Relaxed structures from a DFT study of SiMe2(NMe2)2 adsorbed on a free monolayer of WSe2

They can include metastable forms and reference structures, such as a clean host or a free molecule. Learned potentials proposed many of the starting structures, and made any amorphous part.

A slab (C6H18N2Se32SiW16), relaxed in r2SCAN+rVV10 with the first atom held:
75
Lattice="13.1999 0 0 -6.5999 11.4314 0 0 0 24" pbc="T T F"
Se 1.65 0.953 5
Se 4.953 0.953 4.999
Se 8.253 0.953 5.002
Se 11.551 0.953 5.001
Se 0.002 3.815 5.001
Se 3.301 3.815 5
Se 6.601 3.813 4.998
Se 9.904 3.812 5
Se -1.646 6.671 5.002
Se 1.652 6.672 5.006
Se 4.951 6.673 5.004
Se 8.251 6.672 5
Se -3.298 9.529 5
Se 0.002 9.528 5.006
Se 3.302 9.528 5.007
Se 6.601 9.529 5.002
W -0.001 1.909 6.663
W 3.304 1.909 6.661
W 6.603 1.908 6.663
W 9.903 1.907 6.666
W -1.648 4.766 6.666
W 1.652 4.765 6.668
W 4.952 4.766 6.666
W 8.252 4.763 6.661
W -3.296 7.625 6.664
W 0.002 7.623 6.67
W 3.302 7.623 6.671
W 6.601 7.626 6.667
W -4.947 10.478 6.666
W -1.651 10.48 6.668
W 1.652 10.481 6.67
W 4.954 10.481 6.669
Se 1.652 0.958 8.319
Se 4.954 0.958 8.326
Se 8.251 0.957 8.332
Se 11.553 0.956 8.333
Se 0.001 3.812 8.331
Se 3.303 3.811 8.331
Se 6.603 3.813 8.329
Se 9.901 3.813 8.33
Se -1.65 6.67 8.333
Se 1.652 6.67 8.334
Se 4.954 6.67 8.334
Se 8.254 6.667 8.321
Se -3.301 9.525 8.336
Se -0.001 9.53 8.335
Se 3.304 9.529 8.335
Se 6.605 9.531 8.336
H 2.995 0.269 10.793
H 6.995 7.45 10.806
H 0.63 0.336 11.014
H -3.77 7.343 10.967
H -2.099 10.826 11.1
C 3.768 0.09 11.543
H 6.127 8.754 11.616
H 4.289 1.04 11.721
C 6.991 8.091 11.696
N -4.978 8.857 11.782
C -3.815 7.99 11.851
H -2.901 8.585 11.877
C 0.368 0.044 12.033
H 5.969 11.035 11.995
H 0.305 0.952 12.637
H 6.839 7.433 12.568
H -3.822 7.33 12.735
Si -4.98 10.3 12.764
N -3.411 11.007 12.762
H -1.654 10.057 13.484
C -2.417 10.79 13.791
H 4.709 0.295 14.02
C -5.448 9.905 14.532
H 6.715 9.558 14.563
H -2.877 10.432 14.71
H -4.832 9.111 14.959
H -5.375 10.778 15.184

A slab (C6H18N2Se32SiW16), relaxed in r2SCAN+rVV10 with the first atom held:
75
Lattice="13.1999 0 0 -6.5999 11.4314 0 0 0 24" pbc="T T F"
Se 1.65 0.953 5
Se 4.949 0.954 5.005
Se 8.248 0.954 5.006
Se 11.546 0.954 5.001
Se -0.001 3.812 4.999
Se 3.3 3.812 5.002
Se 6.599 3.811 5.004
Se 9.898 3.812 5
Se -1.651 6.672 5
Se 1.648 6.672 5.002
Se 4.947 6.67 5
Se 8.249 6.669 5.003
Se -3.3 9.529 5.003
Se -0.002 9.529 5.006
Se 3.297 9.529 5.004
Se 6.598 9.53 5.001
W -0.002 1.905 6.662
W 3.298 1.907 6.667
W 6.598 1.907 6.67
W 9.899 1.909 6.668
W -1.653 4.766 6.663
W 1.65 4.766 6.664
W 4.949 4.766 6.666
W 8.251 4.762 6.668
W -3.299 7.624 6.666
W -0.003 7.622 6.668
W 3.298 7.623 6.667
W 6.595 7.625 6.663
W -4.951 10.48 6.667
W -1.652 10.481 6.67
W 1.649 10.481 6.671
W 4.948 10.481 6.667
Se 1.647 0.955 8.331
Se 4.947 0.955 8.334
Se 8.25 0.957 8.335
Se 11.549 0.956 8.332
Se -0.002 3.81 8.32
Se 3.298 3.813 8.331
Se 6.598 3.813 8.332
Se 9.905 3.814 8.334
Se -1.653 6.667 8.334
Se 1.648 6.67 8.331
Se 4.949 6.67 8.331
Se 8.246 6.673 8.322
Se -3.302 9.527 8.334
Se -0.003 9.526 8.335
Se 3.299 9.528 8.333
Se 6.598 9.528 8.331
H 0.176 5.23 10.847
H 8.361 5.172 10.786
H -3.633 7.24 10.863
H -0.979 3.109 11.105
H 8.311 3.452 11.197
H -0.526 6.699 11.523
C 8.111 4.467 11.581
C -0.394 5.629 11.694
H 7.03 4.537 11.765
N -1.68 4.963 11.805
C -3.305 7.379 11.896
H -2.431 8.036 11.871
H 10.698 3.044 12.001
C -1.524 3.527 11.96
H -4.098 7.906 12.432
H 0.232 5.501 12.593
Si -2.932 5.752 12.729
N 8.864 4.759 12.78
H -0.965 3.249 12.869
H 8.786 2.804 13.603
C 8.549 3.849 13.859
H 7.478 3.889 14.098
C -2.366 6.066 14.485
H -1.541 6.784 14.476
H 9.101 4.108 14.761
H -1.996 5.162 14.974
H -3.159 6.487 15.108
